Relaxed structures: P63/mmc Ti2GaN(0001) on Fm-3m CaS(100)

15 cells of Ti2GaN(0001) on 7 of CaS(100), with [1-210] along [01-3]; the film is strained by +0.5% and −3.3% in the plane and +0.9% along its normal. The learned potential PET-MAD placed the film on the substrate, for up to three pairs of terminations. DFT then relaxed up to 6 Å on each side of the interface, with the rest of the substrate held and the rest of the film rigid, and the same atoms of each slab alone.

The interface (49 Ca, 30 Ga, 30 N, 49 S and 60 Ti atoms), relaxed in r2SCAN+rVV10:
218
Lattice="4.0193 8.0386 0 -12.0579 4.0193 0 0 0 44.8" pbc="T T F"
S -6.026 2.008 6.932
S -2.006 2.008 6.932
S -10.045 6.027 6.932
S -6.026 6.027 6.932
S -2.007 6.027 6.932
S 2.013 6.027 6.932
S -6.026 10.046 6.932
Ca -8.035 4.017 7.013
Ca -4.016 4.017 7.013
Ca 0.003 4.017 7.013
Ca -8.035 8.036 7.013
Ca -4.016 8.036 7.013
Ca 0.003 8.036 7.013
Ca -8.035 12.055 7.013
S 0 -0.001 9.807
Ca -6.027 2.009 9.772
Ca -2.007 2.009 9.772
S -8.038 4.019 9.807
S -4.019 4.019 9.807
S 0.001 4.019 9.807
Ca -10.046 6.028 9.772
Ca -6.027 6.028 9.772
Ca -2.007 6.028 9.772
Ca 2.012 6.028 9.772
S -8.038 8.038 9.807
S -4.019 8.038 9.807
S 0.001 8.038 9.807
Ca -6.027 10.047 9.772
Ca 0 0 12.63
S -6.029 2.01 12.63
S -2.01 2.01 12.63
Ca -8.039 4.019 12.63
Ca -4.019 4.019 12.63
Ca 0 4.019 12.63
S -10.048 6.029 12.63
S -6.029 6.029 12.63
S -2.01 6.029 12.63
S 2.01 6.029 12.63
Ca -8.039 8.039 12.63
Ca -4.019 8.039 12.63
Ca 0 8.039 12.63
S -6.029 10.048 12.63
S 0 0 15.472
Ca -6.029 2.01 15.472
Ca -2.01 2.01 15.472
S -8.039 4.019 15.472
S -4.019 4.019 15.472
S 0 4.019 15.472
Ca -10.048 6.029 15.472
Ca -6.029 6.029 15.472
Ca -2.01 6.029 15.472
Ca 2.01 6.029 15.472
S -8.039 8.039 15.472
S -4.019 8.039 15.472
S 0 8.039 15.472
Ca -6.029 10.048 15.472
Ca 0 0 18.314
S -6.029 2.01 18.314
S -2.01 2.01 18.314
Ca -8.039 4.019 18.314
Ca -4.019 4.019 18.314
Ca 0 4.019 18.314
S -10.048 6.029 18.314
S -6.029 6.029 18.314
S -2.01 6.029 18.314
S 2.01 6.029 18.314
Ca -8.039 8.039 18.314
Ca -4.019 8.039 18.314
Ca 0 8.039 18.314
S -6.029 10.048 18.314
Ca -2 2.035 21.109
Ca 2.019 6.009 21.071
S -4.025 8.035 21.128
S -8.046 8.069 21.1
Ca -6.02 10.034 21.071
Ca -6.026 2.01 21.183
S -8.068 3.975 21.152
S -3.955 4.019 21.19
S -0.011 4.045 21.179
Ca -10.036 6 21.175
Ca -6.025 6.002 21.162
Ca -2.012 6.054 21.157
S 0.064 8.016 21.193
S 3.985 8.008 21.184
Ca -8.054 7.83 23.834
S -10.046 5.971 23.943
S -6.015 6.092 23.895
Ca -4.057 8.074 23.939
S -2.032 9.964 23.905
Ca 0.003 0.021 23.962
Ca -7.972 4.019 24.023
Ca 0.107 4.036 23.967
Ca -4.119 4.054 24.04
Ca 0.033 8.192 23.99
S -1.884 2.228 24.639
S -1.917 6.096 24.612
S 2.207 5.828 24.748
S -6.325 9.964 24.766
Ti -9.358 6.216 26.595
Ti -6.366 6.455 26.559
Ti -2.104 9.542 26.603
Ti -0.246 1.983 26.703
Ti -1.857 4.359 26.653
Ti -3.425 6.753 26.745
Ti -8.008 8.976 26.676
Ti -3.22 1.702 26.758
Ti -10.653 3.564 26.759
Ti 1.113 4.652 26.789
Ti -0.543 7.035 26.767
Ti 2.408 7.337 26.753
Ti -5.026 9.213 26.767
Ti -7.732 3.842 26.932
Ti -4.814 4.083 26.915
N -9.422 7.943 27.843
N -6.479 8.207 27.817
N -1.661 1.002 27.87
N -0.327 3.658 27.911
N -10.768 5.28 27.853
N -7.827 5.569 27.895
N -4.875 5.819 27.904
N -1.935 6.052 27.912
N 1.008 6.343 27.899
N -3.515 8.475 27.894
N -0.613 8.744 27.903
N -8.093 10.639 27.876
N -5.154 10.881 27.948
N -6.216 3.096 27.993
N -3.254 3.387 27.951
Ti -0.136 0.279 29.04
Ti 1.223 2.938 29.03
Ti -7.898 7.253 28.987
Ti -4.983 7.499 29.033
Ti -4.694 2.381 29.087
Ti -1.733 2.674 29.07
Ti -9.272 4.575 29.074
Ti -6.303 4.858 29.098
Ti -3.338 5.095 29.078
Ti -0.408 5.354 29.063
Ti 2.547 5.63 29.064
Ti -2.019 7.778 29.053
Ti 0.944 8.037 29.064
Ti -6.58 9.905 29.062
Ti -3.62 10.154 29.089
Ga -3.153 1.701 31.235
Ga -0.206 1.969 31.235
Ga -10.656 3.577 31.235
Ga -7.708 3.845 31.235
Ga -4.761 4.113 31.235
Ga -1.814 4.38 31.235
Ga 1.134 4.648 31.235
Ga -9.316 6.256 31.235
Ga -6.369 6.524 31.235
Ga -3.421 6.792 31.235
Ga -0.474 7.06 31.235
Ga 2.474 7.328 31.235
Ga -7.976 8.936 31.235
Ga -5.029 9.204 31.235
Ga -2.081 9.472 31.235
Ti -0.126 0.271 33.379
Ti -4.681 2.415 33.379
Ti -1.734 2.683 33.379
Ti 1.214 2.95 33.379
Ti -9.236 4.558 33.379
Ti -6.289 4.826 33.379
Ti -3.341 5.094 33.379
Ti -0.394 5.362 33.379
Ti 2.554 5.63 33.379
Ti -7.896 7.238 33.379
Ti -4.949 7.506 33.379
Ti -2.001 7.774 33.379
Ti 0.946 8.042 33.379
Ti -6.557 9.917 33.379
Ti -3.609 10.185 33.379
N -1.65 0.984 34.553
N -6.205 3.128 34.553
N -3.258 3.396 34.553
N -0.31 3.664 34.553
N -10.76 5.272 34.553
N -7.813 5.54 34.553
N -4.865 5.808 34.553
N -1.918 6.075 34.553
N 1.03 6.343 34.553
N -9.421 7.951 34.553
N -6.473 8.219 34.553
N -3.526 8.487 34.553
N -0.578 8.755 34.553
N -8.081 10.631 34.553
N -5.133 10.899 34.553
Ti -3.174 1.696 35.717
Ti -0.227 1.964 35.717
Ti -10.677 3.572 35.717
Ti -7.729 3.84 35.717
Ti -4.782 4.108 35.717
Ti -1.834 4.376 35.717
Ti 1.113 4.644 35.717
Ti -9.337 6.251 35.717
Ti -6.39 6.519 35.717
Ti -3.442 6.787 35.717
Ti -0.495 7.055 35.717
Ti 2.453 7.323 35.717
Ti -7.998 8.931 35.717
Ti -5.05 9.199 35.717
Ti -2.102 9.467 35.717
Ga -0.141 0.262 37.888
Ga -4.697 2.406 37.888
Ga -1.749 2.674 37.888
Ga 1.198 2.942 37.888
Ga -9.252 4.549 37.888
Ga -6.304 4.817 37.888
Ga -3.357 5.085 37.888
Ga -0.409 5.353 37.888
Ga 2.538 5.621 37.888
Ga -7.912 7.229 37.888
Ga -4.965 7.497 37.888
Ga -2.017 7.765 37.888
Ga 0.93 8.033 37.888
Ga -6.572 9.908 37.888
Ga -3.625 10.176 37.888

The strained slab of P63/mmc Ti2GaN(0001) alone (30 Ga, 30 N and 60 Ti atoms), relaxed in r2SCAN+rVV10:
120
Lattice="4.0193 8.0386 0 -12.0579 4.0193 0 0 0 25.6" pbc="T T F"
Ti -3.174 1.686 7.235
Ti -0.227 1.954 7.235
Ti -10.677 3.562 7.235
Ti -7.729 3.83 7.235
Ti -4.782 4.098 7.235
Ti -1.834 4.366 7.235
Ti 1.113 4.634 7.235
Ti -9.337 6.242 7.235
Ti -6.39 6.51 7.235
Ti -3.442 6.777 7.235
Ti -0.495 7.045 7.235
Ti 2.453 7.313 7.235
Ti -7.997 8.921 7.235
Ti -5.05 9.189 7.235
Ti -2.102 9.457 7.235
N -1.655 0.971 8.383
N -6.21 3.115 8.383
N -3.262 3.383 8.383
N -0.315 3.65 8.383
N -10.765 5.258 8.383
N -7.817 5.526 8.383
N -4.87 5.794 8.383
N -1.922 6.062 8.383
N 1.025 6.33 8.383
N -9.425 7.938 8.383
N -6.478 8.206 8.383
N -3.53 8.474 8.383
N -0.583 8.742 8.383
N -8.085 10.617 8.383
N -5.138 10.885 8.383
Ti -0.134 0.256 9.544
Ti -4.689 2.4 9.544
Ti -1.742 2.668 9.544
Ti 1.206 2.936 9.544
Ti -9.244 4.544 9.544
Ti -6.297 4.811 9.544
Ti -3.349 5.079 9.544
Ti -0.402 5.347 9.544
Ti 2.546 5.615 9.544
Ti -7.905 7.223 9.544
Ti -4.957 7.491 9.544
Ti -2.01 7.759 9.544
Ti 0.938 8.027 9.544
Ti -6.565 9.903 9.544
Ti -3.617 10.171 9.544
Ga -3.151 1.69 11.715
Ga -0.204 1.957 11.715
Ga -10.654 3.565 11.715
Ga -7.707 3.833 11.715
Ga -4.759 4.101 11.715
Ga -1.812 4.369 11.715
Ga 1.136 4.637 11.715
Ga -9.314 6.245 11.715
Ga -6.367 6.513 11.715
Ga -3.419 6.781 11.715
Ga -0.472 7.049 11.715
Ga 2.476 7.316 11.715
Ga -7.975 8.924 11.715
Ga -5.027 9.192 11.715
Ga -2.08 9.46 11.715
Ti -0.124 0.26 13.859
Ti -4.679 2.403 13.859
Ti -1.732 2.671 13.859
Ti 1.216 2.939 13.859
Ti -9.234 4.547 13.859
Ti -6.287 4.815 13.859
Ti -3.339 5.083 13.859
Ti -0.392 5.351 13.859
Ti 2.556 5.619 13.859
Ti -7.894 7.226 13.859
Ti -4.947 7.494 13.859
Ti -2 7.762 13.859
Ti 0.948 8.03 13.859
Ti -6.555 9.906 13.859
Ti -3.607 10.174 13.859
N -1.648 0.973 15.033
N -6.203 3.116 15.033
N -3.256 3.384 15.033
N -0.308 3.652 15.033
N -10.758 5.26 15.033
N -7.811 5.528 15.033
N -4.864 5.796 15.033
N -1.916 6.064 15.033
N 1.031 6.332 15.033
N -9.419 7.94 15.033
N -6.471 8.207 15.033
N -3.524 8.476 15.033
N -0.576 8.743 15.033
N -8.079 10.619 15.033
N -5.131 10.887 15.033
Ti -3.172 1.685 16.197
Ti -0.225 1.953 16.197
Ti -10.675 3.56 16.197
Ti -7.728 3.828 16.197
Ti -4.78 4.096 16.197
Ti -1.833 4.364 16.197
Ti 1.115 4.632 16.197
Ti -9.335 6.24 16.197
Ti -6.388 6.508 16.197
Ti -3.44 6.776 16.197
Ti -0.493 7.044 16.197
Ti 2.455 7.312 16.197
Ti -7.996 8.919 16.197
Ti -5.048 9.187 16.197
Ti -2.101 9.455 16.197
Ga -0.14 0.251 18.368
Ga -4.695 2.394 18.368
Ga -1.747 2.662 18.368
Ga 1.2 2.93 18.368
Ga -9.25 4.538 18.368
Ga -6.303 4.806 18.368
Ga -3.355 5.074 18.368
Ga -0.407 5.342 18.368
Ga 2.54 5.61 18.368
Ga -7.91 7.217 18.368
Ga -4.963 7.485 18.368
Ga -2.015 7.753 18.368
Ga 0.932 8.021 18.368
Ga -6.571 9.897 18.368
Ga -3.623 10.165 18.368

The interface (49 Ca, 30 Ga, 30 N, 49 S and 60 Ti atoms), relaxed in r2SCAN+rVV10:
218
Lattice="4.0193 8.0386 0 -12.0579 4.0193 0 0 0 44.8" pbc="T T F"
S -6.026 2.008 6.819
S -2.006 2.008 6.819
S -10.045 6.027 6.819
S -6.026 6.027 6.819
S -2.007 6.027 6.819
S 2.013 6.027 6.819
S -6.026 10.046 6.819
Ca -8.035 4.017 6.901
Ca -4.016 4.017 6.901
Ca 0.003 4.017 6.901
Ca -8.035 8.036 6.901
Ca -4.016 8.036 6.901
Ca 0.003 8.036 6.901
Ca -8.035 12.055 6.901
S 0 -0.001 9.694
Ca -6.027 2.009 9.659
Ca -2.007 2.009 9.659
S -8.038 4.019 9.694
S -4.019 4.019 9.694
S 0.001 4.019 9.694
Ca -10.046 6.028 9.659
Ca -6.027 6.028 9.659
Ca -2.007 6.028 9.659
Ca 2.012 6.028 9.659
S -8.038 8.038 9.694
S -4.019 8.038 9.694
S 0.001 8.038 9.694
Ca -6.027 10.047 9.659
Ca 0 0 12.517
S -6.029 2.01 12.517
S -2.01 2.01 12.517
Ca -8.039 4.019 12.517
Ca -4.019 4.019 12.517
Ca 0 4.019 12.517
S -10.048 6.029 12.517
S -6.029 6.029 12.517
S -2.01 6.029 12.517
S 2.01 6.029 12.517
Ca -8.039 8.039 12.517
Ca -4.019 8.039 12.517
Ca 0 8.039 12.517
S -6.029 10.048 12.517
S 0 0 15.359
Ca -6.029 2.01 15.359
Ca -2.01 2.01 15.359
S -8.039 4.019 15.359
S -4.019 4.019 15.359
S 0 4.019 15.359
Ca -10.048 6.029 15.359
Ca -6.029 6.029 15.359
Ca -2.01 6.029 15.359
Ca 2.01 6.029 15.359
S -8.039 8.039 15.359
S -4.019 8.039 15.359
S 0 8.039 15.359
Ca -6.029 10.048 15.359
Ca 0 0 18.201
S -6.029 2.01 18.201
S -2.01 2.01 18.201
Ca -8.039 4.019 18.201
Ca -4.019 4.019 18.201
Ca 0 4.019 18.201
S -10.048 6.029 18.201
S -6.029 6.029 18.201
S -2.01 6.029 18.201
S 2.01 6.029 18.201
Ca -8.039 8.039 18.201
Ca -4.019 8.039 18.201
Ca 0 8.039 18.201
S -6.029 10.048 18.201
Ca -2.012 2.024 21.038
S -8.064 3.998 21.035
S -4.009 4.001 21.014
S 0.005 4.022 21.042
Ca -10.043 6.03 21.029
Ca -6.034 6.021 21.014
Ca -2.014 6.031 21.023
S -4.035 8.048 21.031
S -8.038 8.059 21.021
Ca -2.014 10.043 21.034
Ca 2.022 6.026 21.061
S 0.04 8.039 21.064
S 4.003 8.039 21.069
Ca -6.034 10.041 21.054
Ca -4.087 4.069 23.84
S -10.053 6.047 23.797
S -6.037 6.031 23.761
S -2 5.993 23.779
Ca -8.028 7.979 23.848
S -2.018 10.042 23.808
Ca -8.005 4.038 23.876
Ca -12.007 4.055 23.897
Ca 0.035 4.053 23.864
Ca -3.988 7.996 23.873
Ca -0.07 8.034 23.9
S -2.023 2.087 24.069
S 2.092 6.032 24.057
S -6.063 10.018 24.089
Ga -2.145 2.015 26.52
Ga 2.473 5.719 26.729
Ga -6.592 9.861 26.706
Ga 0.007 0.31 26.91
Ga -4.803 3.037 26.851
Ga 1.152 3.019 26.912
Ga -9.221 4.503 26.935
Ga -6.569 4.907 26.856
Ga -0.416 5.247 26.92
Ga -3.318 5.265 26.903
Ga -8.014 7.407 26.893
Ga -4.878 7.458 26.908
Ga -2.115 7.836 26.929
Ga 0.52 7.81 26.908
Ga -3.64 10.191 26.964
Ti -1.744 0.956 28.97
Ti -3.328 3.393 29.035
Ti -1.994 6.081 29.046
Ti -6.536 8.218 29.037
Ti -8.159 10.61 29.001
Ti -6.295 3.138 29.086
Ti -0.413 3.643 29.067
Ti -10.823 5.277 29.06
Ti -7.907 5.564 29.081
Ti -4.958 5.794 29.058
Ti 0.946 6.326 29.052
Ti -9.512 7.957 29.068
Ti -3.606 8.498 29.125
Ti -0.686 8.786 29.074
Ti -5.224 10.888 29.059
N -3.256 1.688 30.205
N -0.322 1.943 30.203
N -7.829 3.845 30.25
N -4.855 4.105 30.244
N -1.922 4.378 30.228
N 1.005 4.631 30.237
N -9.425 6.263 30.246
N -6.472 6.53 30.236
N -3.528 6.779 30.247
N -0.577 7.062 30.227
N 2.375 7.318 30.199
N -8.08 8.929 30.224
N -5.141 9.201 30.249
N -6.754 11.604 30.221
N -2.194 9.481 30.265
Ti -0.24 0.259 31.369
Ti -4.778 2.41 31.404
Ti -1.845 2.662 31.382
Ti 1.1 2.94 31.398
Ti -9.348 4.551 31.408
Ti -6.39 4.821 31.409
Ti -3.442 5.082 31.397
Ti -0.503 5.354 31.399
Ti 2.446 5.623 31.393
Ti -7.999 7.239 31.396
Ti -5.059 7.497 31.41
Ti -2.1 7.764 31.415
Ti 0.852 8.035 31.376
Ti -6.67 9.909 31.397
Ti -3.72 10.186 31.418
Ga -1.777 0.974 33.558
Ga -6.332 3.118 33.558
Ga -3.385 3.385 33.558
Ga -0.437 3.654 33.558
Ga -10.888 5.261 33.558
Ga -7.94 5.529 33.558
Ga -4.993 5.797 33.558
Ga -2.045 6.065 33.558
Ga 0.902 6.333 33.558
Ga -9.548 7.941 33.558
Ga -6.6 8.209 33.558
Ga -3.653 8.477 33.558
Ga -0.705 8.745 33.558
Ga -8.208 10.62 33.558
Ga -5.261 10.888 33.558
Ti -0.249 0.262 35.705
Ti -4.804 2.405 35.705
Ti -1.857 2.673 35.705
Ti 1.091 2.941 35.705
Ti -9.359 4.549 35.705
Ti -6.412 4.817 35.705
Ti -3.464 5.085 35.705
Ti -0.517 5.353 35.705
Ti 2.431 5.621 35.705
Ti -8.02 7.228 35.705
Ti -5.072 7.496 35.705
Ti -2.125 7.764 35.705
Ti 0.823 8.032 35.705
Ti -6.68 9.908 35.705
Ti -3.732 10.176 35.705
N -3.281 1.693 36.872
N -0.333 1.961 36.872
N -7.836 3.837 36.872
N -4.888 4.105 36.872
N -1.941 4.373 36.872
N 1.007 4.641 36.872
N -9.444 6.248 36.872
N -6.496 6.516 36.872
N -3.549 6.784 36.872
N -0.601 7.052 36.872
N 2.346 7.32 36.872
N -8.104 8.928 36.872
N -5.156 9.196 36.872
N -2.209 9.464 36.872
N -6.764 11.607 36.872
Ti -1.761 0.976 38.038
Ti -6.316 3.119 38.038
Ti -3.369 3.387 38.038
Ti -0.421 3.655 38.038
Ti -10.871 5.263 38.038
Ti -7.924 5.531 38.038
Ti -4.976 5.799 38.038
Ti -2.029 6.067 38.038
Ti 0.919 6.335 38.038
Ti -9.532 7.942 38.038
Ti -6.584 8.21 38.038
Ti -3.637 8.478 38.038
Ti -0.689 8.746 38.038
Ti -8.192 10.622 38.038
Ti -5.244 10.89 38.038

The strained slab of P63/mmc Ti2GaN(0001) alone (30 Ga, 30 N and 60 Ti atoms), relaxed in r2SCAN+rVV10:
120
Lattice="4.0193 8.0386 0 -12.0579 4.0193 0 0 0 25.6" pbc="T T F"
Ga -0.167 0.268 7.211
Ga -4.722 2.412 7.211
Ga -1.775 2.68 7.211
Ga 1.173 2.948 7.211
Ga -9.278 4.555 7.211
Ga -6.33 4.823 7.211
Ga -3.383 5.091 7.211
Ga -0.435 5.359 7.211
Ga 2.512 5.627 7.211
Ga -7.938 7.235 7.211
Ga -4.99 7.503 7.211
Ga -2.043 7.771 7.211
Ga 0.905 8.039 7.211
Ga -6.598 9.914 7.211
Ga -3.651 10.182 7.211
Ti -1.702 0.98 9.381
Ti -6.257 3.123 9.381
Ti -3.31 3.391 9.381
Ti -0.362 3.659 9.381
Ti -10.813 5.267 9.381
Ti -7.865 5.535 9.381
Ti -4.918 5.803 9.381
Ti -1.97 6.071 9.381
Ti 0.977 6.339 9.381
Ti -9.473 7.947 9.381
Ti -6.525 8.214 9.381
Ti -3.578 8.482 9.381
Ti -0.63 8.75 9.381
Ti -8.133 10.626 9.381
Ti -5.186 10.894 9.381
N -3.23 1.691 10.569
N -0.283 1.959 10.569
N -7.785 3.835 10.569
N -4.838 4.103 10.569
N -1.89 4.371 10.569
N 1.057 4.638 10.569
N -9.393 6.246 10.569
N -6.446 6.514 10.569
N -3.498 6.782 10.569
N -0.551 7.05 10.569
N 2.397 7.318 10.569
N -8.053 8.926 10.569
N -5.106 9.194 10.569
N -2.158 9.462 10.569
N -6.714 11.605 10.569
Ti -0.2 0.259 11.731
Ti -4.755 2.402 11.731
Ti -1.808 2.67 11.731
Ti 1.14 2.938 11.731
Ti -9.311 4.546 11.731
Ti -6.363 4.814 11.731
Ti -3.416 5.082 11.731
Ti -0.468 5.35 11.731
Ti 2.479 5.618 11.731
Ti -7.971 7.225 11.731
Ti -5.023 7.493 11.731
Ti -2.076 7.761 11.731
Ti 0.872 8.029 11.731
Ti -6.631 9.905 11.731
Ti -3.684 10.173 11.731
Ga -1.738 0.97 13.887
Ga -6.294 3.114 13.887
Ga -3.346 3.382 13.887
Ga -0.399 3.65 13.887
Ga -10.849 5.258 13.887
Ga -7.901 5.526 13.887
Ga -4.954 5.794 13.887
Ga -2.006 6.061 13.887
Ga 0.941 6.33 13.887
Ga -9.509 7.937 13.887
Ga -6.562 8.205 13.887
Ga -3.614 8.473 13.887
Ga -0.667 8.741 13.887
Ga -8.169 10.617 13.887
Ga -5.222 10.885 13.887
Ti -0.21 0.258 16.033
Ti -4.765 2.402 16.033
Ti -1.818 2.67 16.033
Ti 1.13 2.938 16.033
Ti -9.321 4.545 16.033
Ti -6.373 4.813 16.033
Ti -3.426 5.081 16.033
Ti -0.478 5.349 16.033
Ti 2.469 5.617 16.033
Ti -7.981 7.225 16.033
Ti -5.033 7.493 16.033
Ti -2.086 7.761 16.033
Ti 0.862 8.029 16.033
Ti -6.641 9.905 16.033
Ti -3.694 10.172 16.033
N -3.242 1.69 17.2
N -0.294 1.958 17.2
N -7.797 3.833 17.2
N -4.849 4.101 17.2
N -1.902 4.369 17.2
N 1.046 4.637 17.2
N -9.405 6.245 17.2
N -6.457 6.513 17.2
N -3.51 6.781 17.2
N -0.562 7.049 17.2
N 2.385 7.317 17.2
N -8.065 8.924 17.2
N -5.117 9.192 17.2
N -2.17 9.46 17.2
N -6.725 11.604 17.2
Ti -1.722 0.972 18.366
Ti -6.277 3.116 18.366
Ti -3.33 3.384 18.366
Ti -0.382 3.652 18.366
Ti -10.833 5.259 18.366
Ti -7.885 5.527 18.366
Ti -4.938 5.795 18.366
Ti -1.99 6.063 18.366
Ti 0.957 6.331 18.366
Ti -9.493 7.939 18.366
Ti -6.545 8.207 18.366
Ti -3.598 8.475 18.366
Ti -0.65 8.743 18.366
Ti -8.153 10.618 18.366
Ti -5.206 10.886 18.366
